Relaxed crystal structures

NaCdP (P4/nmm), relaxed in r2SCAN:
{"group": "P4/nmm", "origin": 2, "cell": {"a": 4.323, "c": 7.094}, "sites": [["Na", "2c", 0.25, 0.25, 0.3611], ["Cd", "2a", 0.75, 0.25, 0], ["P", "2c", 0.25, 0.25, 0.7706]]}

NaInGe (P4/nmm), relaxed in r2SCAN:
{"group": "P4/nmm", "origin": 2, "cell": {"a": 4.489, "c": 7.489}, "sites": [["Na", "2c", 0.25, 0.25, 0.3572], ["In", "2a", 0.75, 0.25, 0], ["Ge", "2c", 0.25, 0.25, 0.7665]]}

NaSrP (P4/nmm), relaxed in r2SCAN:
{"group": "P4/nmm", "origin": 2, "cell": {"a": 4.453, "c": 7.746}, "sites": [["Sr", "2c", 0.25, 0.25, 0.3488], ["Na", "2a", 0.75, 0.25, 0], ["P", "2c", 0.25, 0.25, 0.7469]]}

NaSrAs (P4/nmm), relaxed in r2SCAN:
{"group": "P4/nmm", "origin": 2, "cell": {"a": 4.55, "c": 7.926}, "sites": [["Sr", "2c", 0.25, 0.25, 0.3484], ["Na", "2a", 0.75, 0.25, 0], ["As", "2c", 0.25, 0.25, 0.7467]]}

NaCaBi (P4/nmm), relaxed in r2SCAN:
{"group": "P4/nmm", "origin": 2, "cell": {"a": 4.676, "c": 8.457}, "sites": [["Ca", "2c", 0.25, 0.25, 0.3556], ["Na", "2a", 0.75, 0.25, 0], ["Bi", "2c", 0.25, 0.25, 0.7359]]}

NaCaSb (P4/nmm), relaxed in r2SCAN:
{"group": "P4/nmm", "origin": 2, "cell": {"a": 4.602, "c": 8.298}, "sites": [["Ca", "2c", 0.25, 0.25, 0.3556], ["Na", "2a", 0.75, 0.25, 0], ["Sb", "2c", 0.25, 0.25, 0.7363]]}

NaSrP (P4/nmm), relaxed in BEEF-vdW:
{"group": "P4/nmm", "origin": 2, "cell": {"a": 4.475, "c": 7.82}, "sites": [["Sr", "2c", 0.25, 0.25, 0.3503], ["Na", "2a", 0.75, 0.25, 0], ["P", "2c", 0.25, 0.25, 0.7447]]}

NaSrP (Pnma), relaxed in r2SCAN:
{"group": "Pnma", "cell": {"a": 7.662, "b": 4.497, "c": 8.863}, "sites": [["Na", "4c", 0.1361, 0.25, 0.0611], ["Sr", "4c", 0.0362, 0.25, 0.6812], ["P", "4c", 0.2492, 0.25, 0.38]]}
